Relaxed structures from a DFT study of these cases:
- MoOCl4 adsorbed on a full inhibitor layer of ethanol (bound by EtOH → C2H5O* + ½ H2; 6.7 per nm²) on bare TiN(100)
- the reaction MoOCl4 → MoOCl3* + Cl* at a full inhibitor layer of ethanol (bound by EtOH → C2H5O* + ½ H2; 6.7 per nm²) on bare TiN(100)
- the reaction [C2H5O]* + MoOCl4 → Cl* + [C2H5O]MoOCl3 at a full inhibitor layer of ethanol (bound by EtOH → C2H5O* + ½ H2; 6.7 per nm²) on bare TiN(100)
- MoOCl4 adsorbed on a full inhibitor layer of ethanol (bound by EtOH → C2H5O* + ½ H2; 6.7 per nm²), less one molecule per cell, on bare TiN(100)
- the reaction [C2H5O]* + MoOCl4 → Cl* + [C2H5O]MoOCl3 at a full inhibitor layer of ethanol (bound by EtOH → C2H5O* + ½ H2; 6.7 per nm²), less one molecule per cell, on bare TiN(100)

They can include metastable forms and reference structures, such as a clean host or a free molecule. Learned potentials proposed many of the starting structures, and made any amorphous part.

A slab (C22Cl4H55MoN80O12Ti80), relaxed in r2SCAN+rVV10 with the first 80 atoms held:
254
Lattice="13.3585 0 0 0 13.3585 0 0 0 27.5" pbc="T T F"
N 0 0 6
N 6.679 0 6
Ti 4.676 0.668 6
Ti 11.355 0.668 6
N 2.672 1.336 6
N 9.351 1.336 6
Ti 0.668 2.004 6
Ti 7.347 2.004 6
N 5.343 2.672 6
N 12.023 2.672 6
Ti 3.34 3.34 6
Ti 10.019 3.34 6
N 1.336 4.008 6
N 8.015 4.008 6
Ti 6.011 4.676 6
Ti 12.691 4.676 6
N 4.008 5.343 6
N 10.687 5.343 6
Ti 2.004 6.011 6
Ti 8.683 6.011 6
N 0 6.679 6
N 6.679 6.679 6
Ti 4.676 7.347 6
Ti 11.355 7.347 6
N 2.672 8.015 6
N 9.351 8.015 6
Ti 0.668 8.683 6
Ti 7.347 8.683 6
N 5.343 9.351 6
N 12.023 9.351 6
Ti 3.34 10.019 6
Ti 10.019 10.019 6
N 1.336 10.687 6
N 8.015 10.687 6
Ti 6.011 11.355 6
Ti 12.691 11.355 6
N 4.008 12.023 6
N 10.687 12.023 6
Ti 2.004 12.691 6
Ti 8.683 12.691 6
Ti 0 0 8.112
Ti 6.679 0 8.112
N 4.676 0.668 8.112
N 11.355 0.668 8.112
Ti 2.672 1.336 8.112
Ti 9.351 1.336 8.112
N 0.668 2.004 8.112
N 7.347 2.004 8.112
Ti 5.343 2.672 8.112
Ti 12.023 2.672 8.112
N 3.34 3.34 8.112
N 10.019 3.34 8.112
Ti 1.336 4.008 8.112
Ti 8.015 4.008 8.112
N 6.011 4.676 8.112
N 12.691 4.676 8.112
Ti 4.008 5.343 8.112
Ti 10.687 5.343 8.112
N 2.004 6.011 8.112
N 8.683 6.011 8.112
Ti 0 6.679 8.112
Ti 6.679 6.679 8.112
N 4.676 7.347 8.112
N 11.355 7.347 8.112
Ti 2.672 8.015 8.112
Ti 9.351 8.015 8.112
N 0.668 8.683 8.112
N 7.347 8.683 8.112
Ti 5.343 9.351 8.112
Ti 12.023 9.351 8.112
N 3.34 10.019 8.112
N 10.019 10.019 8.112
Ti 1.336 10.687 8.112
Ti 8.015 10.687 8.112
N 6.011 11.355 8.112
N 12.691 11.355 8.112
Ti 4.008 12.023 8.112
Ti 10.687 12.023 8.112
N 2.004 12.691 8.112
N 8.683 12.691 8.112
Ti 4.664 0.635 10.22
Ti 11.36 0.683 10.25
Ti 0.676 1.971 10.232
Ti 7.367 2 10.234
N 5.346 2.672 10.246
Ti 3.327 3.334 10.226
Ti 10.005 3.367 10.235
N 1.327 4.013 10.239
Ti 6.022 4.712 10.226
Ti 12.655 4.652 10.224
Ti 2.045 6.039 10.213
Ti 8.679 5.97 10.232
N 0.005 6.672 10.224
Ti 4.668 7.317 10.22
Ti 11.347 7.353 10.218
N 9.347 8.009 10.237
Ti 0.663 8.687 10.211
Ti 7.347 8.676 10.225
N 5.346 9.35 10.241
N 12.022 9.354 10.248
Ti 3.343 10.014 10.218
Ti 10.025 10.037 10.229
N 1.338 10.7 10.236
Ti 6.029 11.385 10.217
Ti 12.682 11.359 10.233
Ti 2.011 12.728 10.226
Ti 8.662 12.673 10.226
N 6.677 0.007 10.258
N 2.676 1.34 10.256
N 9.356 1.335 10.253
N 12.02 2.668 10.271
N 8.009 4.002 10.261
N 4.011 5.335 10.265
N 10.683 5.349 10.262
N 6.683 6.681 10.264
N 2.676 8.021 10.251
N 8.015 10.679 10.255
N 4.006 12.016 10.264
N 10.683 12.033 10.253
N 13.355 13.355 10.255
Ti 5.342 2.669 12.207
Ti 1.339 3.994 12.232
Ti 0 6.694 12.188
Ti 9.359 8.03 12.209
Ti 5.345 9.343 12.208
Ti 1.329 10.677 12.21
N 4.67 0.676 12.294
N 11.338 0.671 12.275
Ti 9.34 1.339 12.33
N 0.689 2.03 12.284
N 7.331 2.01 12.306
N 3.339 3.331 12.306
N 10.024 3.361 12.301
N 6.008 4.664 12.3
N 12.694 4.687 12.3
N 1.988 6.021 12.314
N 8.688 6.021 12.321
N 4.676 7.361 12.31
N 11.362 7.364 12.301
N 0.673 8.683 12.284
N 7.346 8.675 12.295
N 3.337 10.004 12.293
N 10.026 10.003 12.321
N 6.019 11.33 12.289
N 12.705 11.337 12.3
Ti 10.684 12 12.315
N 2 12.687 12.327
N 8.672 12.679 12.288
Ti 12.018 2.687 12.424
Ti 0.003 0.021 12.532
Ti 3.989 5.35 12.545
Ti 3.995 12.016 12.537
Ti 2.689 1.343 12.626
Ti 7.999 4 12.647
Ti 10.706 5.356 12.596
Ti 6.693 6.679 12.59
Ti 2.67 8.032 12.576
Ti 12.042 9.347 12.585
Ti 8.001 10.679 12.582
Ti 6.682 13.347 12.58
O 6.615 0.039 14.345
O 13.044 0.184 14.312
O 4.065 11.779 14.33
O 2.687 1.331 14.415
O 7.958 4.001 14.417
H 0.423 4.78 14.382
O 3.981 5.195 14.35
O 10.846 5.559 14.387
O 6.657 6.789 14.391
O 2.566 8.021 14.388
O 12.26 9.384 14.369
O 8.067 10.478 14.372
O 12.117 2.542 14.456
H 1.496 3.295 14.503
Cl 9.434 1.413 14.731
H 4.358 9.803 14.749
Cl 10.701 12.044 14.866
H 4.276 3.281 15.018
C 0.752 3.937 14.993
H 11.249 7.475 14.993
H 8.344 8.572 15.046
H 9.8 9.585 15.006
H 0.809 9.618 15.071
H 5.722 10.899 15.129
H 13.136 11.066 15.148
H 5.652 4.4 15.19
H 2.157 6.223 15.231
H 0.794 7.367 15.193
H 6.173 8.59 15.225
C 8.728 9.586 15.238
C 4.629 10.793 15.155
C 4.563 4.315 15.279
C 10.719 6.584 15.348
H 4.933 7.329 15.331
C 13.151 9.98 15.29
H 9.656 6.847 15.434
C 1.882 7.271 15.362
C 6.011 7.518 15.405
C 6.149 0.637 15.523
Mo 11.69 0.757 15.512
H 6.35 1.716 15.463
C 12.911 3.154 15.466
H 1.401 0.311 15.62
H 5.064 0.494 15.559
C 2.438 0.643 15.629
H 3.063 13.11 15.63
H 9.53 4.051 15.697
C 8.47 4.309 15.696
H 8.368 5.389 15.821
H 1.252 4.363 15.863
H 13.287 2.354 16.142
H 12.259 3.782 16.074
H 3.015 10.812 16.586
C 4.104 10.887 16.575
C 6.817 0.041 16.745
H 7.895 0.203 16.719
C 4.108 4.63 16.691
H 12.335 5.998 16.659
C 11.256 6.168 16.703
C 12.742 9.633 16.705
C 8.516 9.975 16.686
H 7.956 2.515 16.78
C 7.78 3.586 16.831
H 3.035 4.479 16.806
C 6.543 7.15 16.776
C 2.233 7.734 16.761
H 6.635 12.326 16.791
C 2.72 1.486 16.852
H 3.765 1.796 16.898
H 2.095 2.379 16.888
H 6.708 3.778 16.854
H 4.333 5.664 16.946
H 7.601 7.398 16.867
H 3.308 7.651 16.926
H 12.769 8.554 16.863
H 1.942 8.77 16.923
H 7.456 9.953 16.948
H 11.731 9.998 16.894
H 8.898 10.981 16.861
H 6.427 6.085 16.969
H 4.391 11.832 17.039
H 10.778 5.258 17.068
H 4.513 10.073 17.178
Cl 12.832 12.97 17.198
H 9.047 9.284 17.345
Cl 10.78 1.941 17.418
H 4.609 3.983 17.412
H 11.074 6.965 17.428
H 0.047 10.114 17.423
H 1.723 7.113 17.503
H 6.001 7.702 17.55
H 6.416 0.502 17.652
H 2.495 0.892 17.741
H 8.209 3.94 17.772

A slab (C22Cl4H55MoN80O12Ti80), relaxed in r2SCAN+rVV10 with the first 80 atoms held:
254
Lattice="13.3585 0 0 0 13.3585 0 0 0 27.5" pbc="T T F"
N 0 0 6
N 6.679 0 6
Ti 4.676 0.668 6
Ti 11.355 0.668 6
N 2.672 1.336 6
N 9.351 1.336 6
Ti 0.668 2.004 6
Ti 7.347 2.004 6
N 5.343 2.672 6
N 12.023 2.672 6
Ti 3.34 3.34 6
Ti 10.019 3.34 6
N 1.336 4.008 6
N 8.015 4.008 6
Ti 6.011 4.676 6
Ti 12.691 4.676 6
N 4.008 5.343 6
N 10.687 5.343 6
Ti 2.004 6.011 6
Ti 8.683 6.011 6
N 0 6.679 6
N 6.679 6.679 6
Ti 4.676 7.347 6
Ti 11.355 7.347 6
N 2.672 8.015 6
N 9.351 8.015 6
Ti 0.668 8.683 6
Ti 7.347 8.683 6
N 5.343 9.351 6
N 12.023 9.351 6
Ti 3.34 10.019 6
Ti 10.019 10.019 6
N 1.336 10.687 6
N 8.015 10.687 6
Ti 6.011 11.355 6
Ti 12.691 11.355 6
N 4.008 12.023 6
N 10.687 12.023 6
Ti 2.004 12.691 6
Ti 8.683 12.691 6
Ti 0 0 8.112
Ti 6.679 0 8.112
N 4.676 0.668 8.112
N 11.355 0.668 8.112
Ti 2.672 1.336 8.112
Ti 9.351 1.336 8.112
N 0.668 2.004 8.112
N 7.347 2.004 8.112
Ti 5.343 2.672 8.112
Ti 12.023 2.672 8.112
N 3.34 3.34 8.112
N 10.019 3.34 8.112
Ti 1.336 4.008 8.112
Ti 8.015 4.008 8.112
N 6.011 4.676 8.112
N 12.691 4.676 8.112
Ti 4.008 5.343 8.112
Ti 10.687 5.343 8.112
N 2.004 6.011 8.112
N 8.683 6.011 8.112
Ti 0 6.679 8.112
Ti 6.679 6.679 8.112
N 4.676 7.347 8.112
N 11.355 7.347 8.112
Ti 2.672 8.015 8.112
Ti 9.351 8.015 8.112
N 0.668 8.683 8.112
N 7.347 8.683 8.112
Ti 5.343 9.351 8.112
Ti 12.023 9.351 8.112
N 3.34 10.019 8.112
N 10.019 10.019 8.112
Ti 1.336 10.687 8.112
Ti 8.015 10.687 8.112
N 6.011 11.355 8.112
N 12.691 11.355 8.112
Ti 4.008 12.023 8.112
Ti 10.687 12.023 8.112
N 2.004 12.691 8.112
N 8.683 12.691 8.112
Ti 4.664 0.639 10.228
Ti 11.364 0.719 10.232
Ti 0.682 1.996 10.24
Ti 7.374 1.998 10.242
Ti 3.326 3.33 10.236
Ti 10.013 3.35 10.24
N 1.328 4.018 10.238
Ti 12.657 4.639 10.235
Ti 6.015 4.706 10.22
Ti 2.04 6.032 10.22
Ti 8.673 5.971 10.221
N 0.001 6.668 10.232
Ti 4.663 7.321 10.216
Ti 11.352 7.365 10.213
N 9.345 8.007 10.231
Ti 0.663 8.684 10.215
Ti 7.347 8.684 10.219
N 12.02 9.349 10.238
N 5.344 9.352 10.241
Ti 3.339 10.017 10.22
Ti 10.02 10.026 10.221
N 1.34 10.7 10.234
N 8.014 10.682 10.249
Ti 12.684 11.327 10.223
Ti 6.023 11.384 10.22
N 10.687 12.035 10.241
Ti 2.032 12.73 10.221
Ti 8.653 12.672 10.221
N 0.002 13.352 10.242
N 6.676 0.007 10.261
N 2.677 1.342 10.256
N 9.358 1.332 10.272
N 5.347 2.669 10.25
N 12.025 2.675 10.283
N 8.011 3.997 10.262
N 4.009 5.335 10.261
N 10.682 5.345 10.266
N 6.677 6.683 10.257
N 2.671 8.023 10.251
N 4.011 12.016 10.265
Ti 5.332 2.674 12.214
Ti 1.345 3.978 12.243
Ti 13.352 6.694 12.198
Ti 9.353 8.039 12.204
Ti 5.351 9.343 12.21
Ti 1.318 10.68 12.209
Ti 10.701 12.005 12.224
Ti 0.001 0.036 12.302
N 4.67 0.677 12.304
N 11.383 0.673 12.28
N 0.682 2.008 12.326
N 7.346 1.998 12.309
N 3.34 3.33 12.32
N 10.025 3.332 12.332
N 6.006 4.665 12.303
N 12.689 4.688 12.337
N 1.986 6.028 12.309
N 8.663 6.027 12.276
N 4.667 7.369 12.292
N 11.36 7.371 12.282
N 0.657 8.688 12.296
N 7.351 8.687 12.288
N 3.336 10.011 12.294
N 10.03 10.015 12.314
N 6.023 11.332 12.307
N 12.685 11.328 12.297
N 2.006 12.689 12.312
N 8.687 12.669 12.27
Ti 9.385 1.318 12.364
Ti 12.029 2.693 12.541
Ti 3.989 5.371 12.543
Ti 10.671 5.357 12.521
Ti 6.696 6.671 12.544
Ti 7.995 3.993 12.616
Ti 2.665 8.044 12.574
Ti 12.024 9.34 12.63
Ti 8.018 10.68 12.603
Ti 3.993 12.008 12.566
Ti 6.691 13.345 12.566
Ti 2.691 1.33 12.683
H 1.315 4.633 14.31
O 3.987 5.301 14.343
O 10.556 5.647 14.3
O 6.633 0.132 14.352
O 7.976 3.996 14.38
O 6.643 6.861 14.356
O 2.547 8.076 14.377
O 12.098 9.308 14.424
O 8.152 10.626 14.379
O 4.027 11.799 14.354
O 2.742 1.338 14.466
O 12.169 2.793 14.584
H 6.197 8.838 14.62
Cl 13.144 13.11 14.709
Cl 9.758 0.769 14.764
H 12.378 4.845 14.767
H 10.269 7.616 14.769
H 6.696 2.101 14.886
H 1.33 2.919 14.886
H 4.184 9.864 14.959
H 5.138 1.283 15.097
C 0.947 3.921 15.07
H 5.647 4.443 15.15
H 8.896 6.519 15.098
C 9.988 6.614 15.145
H 4.93 7.678 15.104
C 6.012 7.864 15.108
C 6.222 1.167 15.213
H 4.17 3.446 15.158
C 12.799 3.947 15.205
H 0.757 7.514 15.201
C 4.563 4.46 15.312
H 2.098 6.348 15.337
C 4.505 10.862 15.289
H 5.603 10.907 15.284
H 9.965 11.024 15.254
C 1.84 7.408 15.392
H 0.419 10.008 15.365
C 12.689 9.967 15.529
C 9.026 10.502 15.479
C 8.539 3.727 15.648
H 9.583 4.034 15.606
H 9.267 9.437 15.603
H 12.326 10.993 15.553
H 3.577 13.346 15.709
C 2.807 0.751 15.76
H 8.539 2.649 15.797
H 1.855 0.252 15.944
H 1.426 4.28 15.981
Mo 12.014 1.321 16.198
H 12.508 3.952 16.255
C 6.545 7.951 16.524
H 7.619 8.147 16.527
H 7.685 5.475 16.582
C 10.497 6.459 16.564
H 11.579 6.578 16.593
H 8.284 12.149 16.619
C 6.582 0.882 16.655
C 4.243 4.946 16.711
C 3.967 11.104 16.687
C 8.408 11.076 16.731
H 2.877 11.176 16.673
H 7.664 0.816 16.778
H 4.11 2.135 16.809
C 7.792 4.409 16.769
H 4.607 5.963 16.849
C 2.192 7.957 16.758
C 12.367 9.308 16.848
O 0.106 1.73 16.891
C 3.109 1.718 16.884
H 2.384 2.524 16.945
H 6.799 3.98 16.896
H 3.17 4.939 16.901
H 3.267 7.878 16.926
H 12.758 8.294 16.911
H 1.904 9.004 16.852
H 7.436 10.621 16.928
H 10.256 5.475 16.964
H 11.289 9.28 17.005
H 6.135 13.303 16.989
H 6.362 7.031 17.077
H 6.051 8.768 17.053
H 4.368 12.016 17.13
H 10.052 7.216 17.213
H 6.22 1.684 17.301
H 4.243 10.268 17.333
Cl 11.367 12.804 17.437
H 4.715 4.31 17.462
H 1.683 7.388 17.538
Cl 10.66 2.627 17.604
H 9.062 10.897 17.586
H 8.341 4.261 17.7
H 12.804 9.903 17.652
H 3.049 1.158 17.821

A slab (C22Cl4H55MoN80O12Ti80, net moment 1 μB), relaxed in r2SCAN+rVV10 with the first 80 atoms held:
254
Lattice="13.3585 0 0 0 13.3585 0 0 0 27.5" pbc="T T F"
N 0 0 6
N 6.679 0 6
Ti 4.676 0.668 6
Ti 11.355 0.668 6
N 2.672 1.336 6
N 9.351 1.336 6
Ti 0.668 2.004 6
Ti 7.347 2.004 6
N 5.343 2.672 6
N 12.023 2.672 6
Ti 3.34 3.34 6
Ti 10.019 3.34 6
N 1.336 4.008 6
N 8.015 4.008 6
Ti 6.011 4.676 6
Ti 12.691 4.676 6
N 4.008 5.343 6
N 10.687 5.343 6
Ti 2.004 6.011 6
Ti 8.683 6.011 6
N 0 6.679 6
N 6.679 6.679 6
Ti 4.676 7.347 6
Ti 11.355 7.347 6
N 2.672 8.015 6
N 9.351 8.015 6
Ti 0.668 8.683 6
Ti 7.347 8.683 6
N 5.343 9.351 6
N 12.023 9.351 6
Ti 3.34 10.019 6
Ti 10.019 10.019 6
N 1.336 10.687 6
N 8.015 10.687 6
Ti 6.011 11.355 6
Ti 12.691 11.355 6
N 4.008 12.023 6
N 10.687 12.023 6
Ti 2.004 12.691 6
Ti 8.683 12.691 6
Ti 0 0 8.112
Ti 6.679 0 8.112
N 4.676 0.668 8.112
N 11.355 0.668 8.112
Ti 2.672 1.336 8.112
Ti 9.351 1.336 8.112
N 0.668 2.004 8.112
N 7.347 2.004 8.112
Ti 5.343 2.672 8.112
Ti 12.023 2.672 8.112
N 3.34 3.34 8.112
N 10.019 3.34 8.112
Ti 1.336 4.008 8.112
Ti 8.015 4.008 8.112
N 6.011 4.676 8.112
N 12.691 4.676 8.112
Ti 4.008 5.343 8.112
Ti 10.687 5.343 8.112
N 2.004 6.011 8.112
N 8.683 6.011 8.112
Ti 0 6.679 8.112
Ti 6.679 6.679 8.112
N 4.676 7.347 8.112
N 11.355 7.347 8.112
Ti 2.672 8.015 8.112
Ti 9.351 8.015 8.112
N 0.668 8.683 8.112
N 7.347 8.683 8.112
Ti 5.343 9.351 8.112
Ti 12.023 9.351 8.112
N 3.34 10.019 8.112
N 10.019 10.019 8.112
Ti 1.336 10.687 8.112
Ti 8.015 10.687 8.112
N 6.011 11.355 8.112
N 12.691 11.355 8.112
Ti 4.008 12.023 8.112
Ti 10.687 12.023 8.112
N 2.004 12.691 8.112
N 8.683 12.691 8.112
Ti 4.665 0.639 10.228
Ti 11.362 0.713 10.234
Ti 0.686 1.994 10.24
Ti 7.373 1.998 10.242
Ti 3.326 3.331 10.236
Ti 10.01 3.352 10.239
N 1.329 4.018 10.237
Ti 12.658 4.644 10.237
Ti 6.015 4.706 10.22
Ti 2.04 6.033 10.22
Ti 8.672 5.972 10.222
N 0.002 6.669 10.231
Ti 4.663 7.321 10.217
Ti 11.351 7.366 10.213
N 9.344 8.007 10.231
Ti 0.664 8.684 10.215
Ti 7.347 8.684 10.22
N 12.02 9.349 10.239
N 5.344 9.352 10.241
Ti 3.34 10.017 10.221
Ti 10.019 10.026 10.222
N 1.34 10.7 10.235
Ti 12.684 11.326 10.224
Ti 6.024 11.384 10.22
N 10.687 12.035 10.239
Ti 2.032 12.73 10.223
Ti 8.653 12.672 10.221
N 0.002 13.352 10.24
N 6.677 0.007 10.262
N 2.678 1.342 10.256
N 9.357 1.332 10.271
N 5.347 2.669 10.251
N 12.025 2.675 10.289
N 8.01 3.998 10.263
N 4.009 5.335 10.262
N 10.682 5.346 10.266
N 6.677 6.683 10.257
N 2.672 8.023 10.251
N 8.014 10.682 10.25
N 4.011 12.016 10.266
Ti 5.333 2.673 12.215
Ti 1.343 3.978 12.243
Ti 13.352 6.692 12.199
Ti 9.353 8.039 12.206
Ti 5.351 9.343 12.211
Ti 1.319 10.681 12.21
Ti 10.702 12.006 12.223
Ti -0.001 0.036 12.296
N 4.67 0.677 12.306
N 11.38 0.669 12.283
N 0.682 2.007 12.328
N 7.345 1.998 12.31
N 3.34 3.33 12.321
N 10.026 3.333 12.334
N 6.006 4.665 12.304
N 12.69 4.692 12.339
N 1.986 6.029 12.308
N 8.662 6.026 12.276
N 4.667 7.369 12.293
N 11.36 7.371 12.281
N 0.657 8.689 12.296
N 7.351 8.686 12.289
N 3.337 10.011 12.295
N 10.03 10.014 12.315
N 6.024 11.332 12.309
N 12.686 11.328 12.301
N 2.007 12.689 12.313
N 8.688 12.67 12.274
Ti 9.386 1.319 12.359
Ti 12.026 2.69 12.486
Ti 3.988 5.371 12.542
Ti 10.673 5.357 12.52
Ti 6.695 6.671 12.545
Ti 7.996 3.993 12.614
Ti 2.664 8.044 12.574
Ti 12.024 9.339 12.627
Ti 8.018 10.68 12.603
Ti 3.994 12.009 12.567
Ti 6.693 13.346 12.567
Ti 2.691 1.33 12.684
H 1.293 4.648 14.31
O 3.984 5.302 14.343
O 10.554 5.652 14.302
O 6.641 0.132 14.355
O 7.973 4 14.381
O 6.64 6.861 14.358
O 2.547 8.077 14.378
O 12.097 9.299 14.425
O 8.152 10.627 14.381
O 4.028 11.803 14.356
O 2.74 1.34 14.47
O 12.165 2.777 14.618
H 6.188 8.838 14.612
H 10.25 7.626 14.737
Cl 13.15 13.126 14.715
Cl 9.772 0.774 14.778
H 12.358 4.83 14.769
H 6.691 2.102 14.889
H 1.327 2.929 14.87
H 4.181 9.867 14.96
H 5.14 1.273 15.105
C 0.941 3.927 15.067
H 5.638 4.427 15.143
H 8.883 6.524 15.078
C 9.974 6.627 15.127
H 4.925 7.677 15.103
C 6.006 7.865 15.105
C 6.224 1.163 15.217
H 4.15 3.445 15.156
C 12.792 3.944 15.218
H 0.761 7.514 15.209
H 9.97 11.02 15.248
C 4.555 4.454 15.309
H 2.103 6.35 15.343
H 0.429 10.006 15.342
C 4.507 10.864 15.289
H 5.605 10.906 15.281
C 1.844 7.409 15.396
C 12.699 9.971 15.514
C 9.029 10.5 15.477
H 12.34 10.999 15.525
C 8.536 3.737 15.647
H 9.578 4.051 15.607
H 9.27 9.435 15.6
H 3.574 13.348 15.713
C 2.807 0.756 15.764
H 8.54 2.66 15.8
H 1.855 0.259 15.952
H 1.43 4.28 15.975
Mo 12.004 1.35 16.191
H 12.514 3.971 16.271
C 6.542 7.963 16.52
H 7.615 8.159 16.518
H 7.672 5.484 16.575
C 10.479 6.499 16.55
H 11.562 6.622 16.578
H 8.299 12.15 16.622
C 6.592 0.879 16.658
C 4.245 4.944 16.71
C 3.973 11.108 16.689
C 8.417 11.075 16.731
H 2.884 11.181 16.679
H 7.674 0.82 16.776
H 4.118 2.131 16.811
C 7.784 4.419 16.767
H 4.627 5.954 16.849
C 2.201 7.963 16.759
C 12.386 9.333 16.845
O 0.105 1.716 16.896
C 3.113 1.724 16.885
H 2.398 2.539 16.939
H 6.793 3.985 16.894
H 3.172 4.956 16.9
H 3.277 7.884 16.925
H 12.771 8.317 16.918
H 1.913 9.01 16.851
H 7.442 10.626 16.927
H 10.237 5.522 16.965
H 6.048 8.783 17.045
H 11.309 9.313 17.012
H 6.152 13.297 16.992
H 6.361 7.046 17.078
H 4.376 12.021 17.129
H 10.032 7.267 17.185
H 6.226 1.679 17.307
H 4.251 10.274 17.336
Cl 11.356 12.83 17.421
H 4.706 4.299 17.459
H 1.694 7.396 17.544
Cl 10.67 2.65 17.6
H 12.834 9.934 17.639
H 9.069 10.889 17.586
H 8.33 4.278 17.7
H 3.045 1.17 17.825
